Relaxed surfaces of NaRh2O4 (Pmmn)

Miller indices refer to the conventional cell with roughly a = 6.1 Å, b = 10.7 Å, c = 5.3 Å. A slab's termination, or an adsorbate's site, needn't be the most stable one. Unless it was free, the lattice is the bulk crystal's, which may come from another functional.

A (010) slab with O added as an adsorbate (8 Na, 33 O and 16 Rh atoms), relaxed in RPBE with the first 38 atoms held:
57
Lattice="6.2234 0 0 0 10.766 0 0 0 26.2547" pbc="T T F"
Na 4.668 0.971 6.553
Na 1.556 6.325 6.573
O 0 1.853 7.999
O 3.111 1.853 7.999
O 1.556 4.543 8.028
O 0.014 7.239 8.003
O 3.098 7.239 8.003
O 4.668 9.948 7.973
O 4.668 4.562 8.074
O 1.556 9.92 8.132
Rh 3.122 0.061 9.029
Rh 6.213 0.061 9.029
Rh 1.556 2.745 9.005
Rh 4.668 2.765 8.992
Rh 3.119 5.446 9.029
Rh 6.216 5.446 9.029
Rh 1.556 8.128 9.047
Rh 4.668 8.149 8.958
O 1.556 0.954 9.983
O 4.668 0.985 9.996
O 0.011 3.639 10.025
O 3.101 3.639 10.025
O 1.556 6.321 10.008
O 4.668 6.387 9.972
O 3.132 9.022 10.032
O 6.204 9.022 10.032
Na 4.668 2.558 11.892
Na 1.556 4.651 11.876
Na 4.668 7.941 11.863
Na 1.556 10.034 11.879
O 1.556 0.938 13.747
O 3.132 3.639 13.723
O 6.204 3.639 13.723
O 0.011 9.022 13.729
O 3.101 9.022 13.729
O 4.668 1.004 13.783
O 1.556 6.337 13.772
O 4.668 6.368 13.759
Rh 3.117 0.055 14.749
Rh 6.218 0.06 14.749
Rh 1.557 2.726 14.686
Rh 3.13 5.458 14.709
Rh 4.667 2.768 14.798
Rh 6.201 5.454 14.765
Rh 1.56 8.134 14.752
Rh 4.663 8.148 14.782
O 3.092 1.844 15.732
O 0.017 1.85 15.736
O 6.22 7.247 15.68
O 1.553 9.925 15.685
O 4.671 9.941 15.69
O 1.58 4.523 15.778
O 4.653 4.589 15.766
O 3.116 7.233 15.759
O 1.668 4.46 17.246
Na 1.535 2.139 17.458
Na 3.583 5.778 17.494

A (010) slab with O added as an adsorbate (8 Na, 33 O and 16 Rh atoms), relaxed in RPBE with the first 38 atoms held:
57
Lattice="6.2234 0 0 0 10.766 0 0 0 26.2547" pbc="T T F"
Na 4.668 0.971 6.553
Na 1.556 6.325 6.573
O 0 1.853 7.999
O 3.111 1.853 7.999
O 1.556 4.543 8.028
O 0.014 7.239 8.003
O 3.098 7.239 8.003
O 4.668 9.948 7.973
O 4.668 4.562 8.074
O 1.556 9.92 8.132
Rh 3.122 0.061 9.029
Rh 6.213 0.061 9.029
Rh 1.556 2.745 9.005
Rh 4.668 2.765 8.992
Rh 3.119 5.446 9.029
Rh 6.216 5.446 9.029
Rh 1.556 8.128 9.047
Rh 4.668 8.149 8.958
O 1.556 0.954 9.983
O 4.668 0.985 9.996
O 0.011 3.639 10.025
O 3.101 3.639 10.025
O 1.556 6.321 10.008
O 4.668 6.387 9.972
O 3.132 9.022 10.032
O 6.204 9.022 10.032
Na 4.668 2.558 11.892
Na 1.556 4.651 11.876
Na 4.668 7.941 11.863
Na 1.556 10.034 11.879
O 1.556 0.938 13.747
O 3.132 3.639 13.723
O 6.204 3.639 13.723
O 0.011 9.022 13.729
O 3.101 9.022 13.729
O 4.668 1.004 13.783
O 1.556 6.337 13.772
O 4.668 6.368 13.759
Rh 3.116 0.066 14.728
Rh 6.218 0.069 14.73
Rh 1.557 2.739 14.714
Rh 3.131 5.434 14.747
Rh 6.211 5.442 14.724
Rh 4.67 2.763 14.801
Rh 1.543 8.138 14.757
Rh 4.675 8.146 14.783
O 1.553 4.528 15.607
O 0.007 7.245 15.741
O 1.546 9.932 15.722
O 4.674 9.952 15.654
O 0.019 1.854 15.757
O 3.098 1.854 15.759
O 4.676 4.554 15.786
O 3.096 7.24 15.829
Na 1.573 0.901 17.231
O 3.091 7.226 17.25
Na 5.107 6.176 17.448

A (010) slab with O added as an adsorbate (8 Na, 33 O and 16 Rh atoms), relaxed in RPBE with the first 38 atoms held:
57
Lattice="6.2234 0 0 0 10.766 0 0 0 26.2547" pbc="T T F"
Na 4.668 0.971 6.553
Na 1.556 6.325 6.573
O 0 1.853 7.999
O 3.111 1.853 7.999
O 1.556 4.543 8.028
O 0.014 7.239 8.003
O 3.098 7.239 8.003
O 4.668 9.948 7.973
O 4.668 4.562 8.074
O 1.556 9.92 8.132
Rh 3.122 0.061 9.029
Rh 6.213 0.061 9.029
Rh 1.556 2.745 9.005
Rh 4.668 2.765 8.992
Rh 3.119 5.446 9.029
Rh 6.216 5.446 9.029
Rh 1.556 8.128 9.047
Rh 4.668 8.149 8.958
O 1.556 0.954 9.983
O 4.668 0.985 9.996
O 0.011 3.639 10.025
O 3.101 3.639 10.025
O 1.556 6.321 10.008
O 4.668 6.387 9.972
O 3.132 9.022 10.032
O 6.204 9.022 10.032
Na 4.668 2.558 11.892
Na 1.556 4.651 11.876
Na 4.668 7.941 11.863
Na 1.556 10.034 11.879
O 1.556 0.938 13.747
O 3.132 3.639 13.723
O 6.204 3.639 13.723
O 0.011 9.022 13.729
O 3.101 9.022 13.729
O 4.668 1.004 13.783
O 1.556 6.337 13.772
O 4.668 6.368 13.759
Rh 3.117 0.076 14.74
Rh 6.219 0.076 14.74
Rh 1.556 2.75 14.715
Rh 3.126 5.442 14.748
Rh 6.21 5.442 14.748
Rh 4.668 8.129 14.74
Rh 4.668 2.769 14.808
Rh 1.556 8.12 14.751
O 1.556 4.533 15.626
O 0.032 1.863 15.749
O 3.08 1.863 15.749
O 4.668 4.562 15.736
O 3.119 7.231 15.748
O 6.216 7.231 15.748
O 1.556 9.937 15.685
O 4.668 9.921 15.823
Na 1.556 0.855 17.278
O 4.668 9.916 17.261
Na 4.668 7.588 17.494

A (010) slab with Cl added as an adsorbate (1 Cl, 8 Na, 32 O and 16 Rh atoms), relaxed in RPBE with the first 38 atoms held:
57
Lattice="6.2234 0 0 0 10.766 0 0 0 26.2547" pbc="T T F"
Na 4.668 0.971 6.553
Na 1.556 6.325 6.573
O 0 1.853 7.999
O 3.111 1.853 7.999
O 1.556 4.543 8.028
O 0.014 7.239 8.003
O 3.098 7.239 8.003
O 4.668 9.948 7.973
O 4.668 4.562 8.074
O 1.556 9.92 8.132
Rh 3.122 0.061 9.029
Rh 6.213 0.061 9.029
Rh 1.556 2.745 9.005
Rh 4.668 2.765 8.992
Rh 3.119 5.446 9.029
Rh 6.216 5.446 9.029
Rh 1.556 8.128 9.047
Rh 4.668 8.149 8.958
O 1.556 0.954 9.983
O 4.668 0.985 9.996
O 0.011 3.639 10.025
O 3.101 3.639 10.025
O 1.556 6.321 10.008
O 4.668 6.387 9.972
O 3.132 9.022 10.032
O 6.204 9.022 10.032
Na 4.668 2.558 11.892
Na 1.556 4.651 11.876
Na 4.668 7.941 11.863
Na 1.556 10.034 11.879
O 1.556 0.938 13.747
O 3.132 3.639 13.723
O 6.204 3.639 13.723
O 0.011 9.022 13.729
O 3.101 9.022 13.729
O 4.668 1.004 13.783
O 1.556 6.337 13.772
O 4.668 6.368 13.759
Rh 1.556 2.738 14.695
Rh 3.128 5.447 14.744
Rh 6.209 5.45 14.72
Rh 3.114 0.07 14.756
Rh 6.22 0.066 14.754
Rh 4.666 2.769 14.802
Rh 1.547 8.125 14.756
Rh 4.675 8.138 14.789
O 1.549 4.53 15.617
O 0.023 1.865 15.727
O 3.086 1.871 15.747
O 3.107 7.239 15.678
O 1.557 9.921 15.659
O 4.665 9.94 15.666
O 4.677 4.575 15.758
O 6.221 7.216 15.766
Na 1.536 2.413 17.704
Na 5.586 5.774 17.751
Cl 0.667 4.206 19.323

A (010) slab with Cl added as an adsorbate (1 Cl, 8 Na, 32 O and 16 Rh atoms), relaxed in RPBE with the first 38 atoms held:
57
Lattice="6.2234 0 0 0 10.766 0 0 0 26.2547" pbc="T T F"
Na 4.668 0.971 6.553
Na 1.556 6.325 6.573
O 0 1.853 7.999
O 3.111 1.853 7.999
O 1.556 4.543 8.028
O 0.014 7.239 8.003
O 3.098 7.239 8.003
O 4.668 9.948 7.973
O 4.668 4.562 8.074
O 1.556 9.92 8.132
Rh 3.122 0.061 9.029
Rh 6.213 0.061 9.029
Rh 1.556 2.745 9.005
Rh 4.668 2.765 8.992
Rh 3.119 5.446 9.029
Rh 6.216 5.446 9.029
Rh 1.556 8.128 9.047
Rh 4.668 8.149 8.958
O 1.556 0.954 9.983
O 4.668 0.985 9.996
O 0.011 3.639 10.025
O 3.101 3.639 10.025
O 1.556 6.321 10.008
O 4.668 6.387 9.972
O 3.132 9.022 10.032
O 6.204 9.022 10.032
Na 4.668 2.558 11.892
Na 1.556 4.651 11.876
Na 4.668 7.941 11.863
Na 1.556 10.034 11.879
O 1.556 0.938 13.747
O 3.132 3.639 13.723
O 6.204 3.639 13.723
O 0.011 9.022 13.729
O 3.101 9.022 13.729
O 4.668 1.004 13.783
O 1.556 6.337 13.772
O 4.668 6.368 13.759
Rh 1.554 2.738 14.708
Rh 6.214 5.448 14.729
Rh 3.119 5.451 14.735
Rh 3.118 0.063 14.755
Rh 6.219 0.07 14.76
Rh 4.67 2.765 14.796
Rh 1.558 8.125 14.755
Rh 4.665 8.146 14.771
O 1.553 9.92 15.638
O 3.096 1.867 15.674
O 1.551 4.525 15.667
O 4.668 4.577 15.725
O 3.123 7.232 15.746
O 6.211 7.233 15.714
O 4.672 9.937 15.682
O 0.017 1.872 15.757
Na 4.614 6.472 17.622
Na 0.54 3.305 17.694
Cl 5.684 4.916 19.358

A (010) slab (8 Na, 32 O and 16 Rh atoms), relaxed in RPBE with the first 38 atoms held:
56
Lattice="6.2234 0 0 0 10.766 0 0 0 26.2547" pbc="T T F"
Na 4.668 0.971 6.553
Na 1.556 6.325 6.573
O 0 1.853 7.999
O 3.111 1.853 7.999
O 1.556 4.543 8.028
O 0.014 7.239 8.003
O 3.098 7.239 8.003
O 4.668 9.948 7.973
O 4.668 4.562 8.074
O 1.556 9.92 8.132
Rh 3.122 0.061 9.029
Rh 6.213 0.061 9.029
Rh 1.556 2.745 9.005
Rh 4.668 2.765 8.992
Rh 3.119 5.446 9.029
Rh 6.216 5.446 9.029
Rh 1.556 8.128 9.047
Rh 4.668 8.149 8.958
O 1.556 0.954 9.983
O 4.668 0.985 9.996
O 0.011 3.639 10.025
O 3.101 3.639 10.025
O 1.556 6.321 10.008
O 4.668 6.387 9.972
O 3.132 9.022 10.032
O 6.204 9.022 10.032
Na 4.668 2.558 11.892
Na 1.556 4.651 11.876
Na 4.668 7.941 11.863
Na 1.556 10.034 11.879
O 1.556 0.938 13.747
O 3.132 3.639 13.723
O 6.204 3.639 13.723
O 0.011 9.022 13.729
O 3.101 9.022 13.729
O 4.668 1.004 13.783
O 1.556 6.337 13.772
O 4.668 6.368 13.759
Rh 3.117 0.063 14.727
Rh 6.218 0.063 14.727
Rh 1.556 2.745 14.707
Rh 3.121 5.445 14.727
Rh 6.214 5.445 14.726
Rh 4.667 2.765 14.796
Rh 1.556 8.128 14.75
Rh 4.667 8.147 14.764
O 1.556 4.535 15.624
O 1.556 9.925 15.73
O 4.667 9.947 15.675
O 0.014 1.855 15.752
O 3.098 1.855 15.753
O 4.667 4.566 15.78
O 0.001 7.237 15.757
O 3.111 7.237 15.759
Na 1.556 0.945 17.186
Na 4.67 6.355 17.203
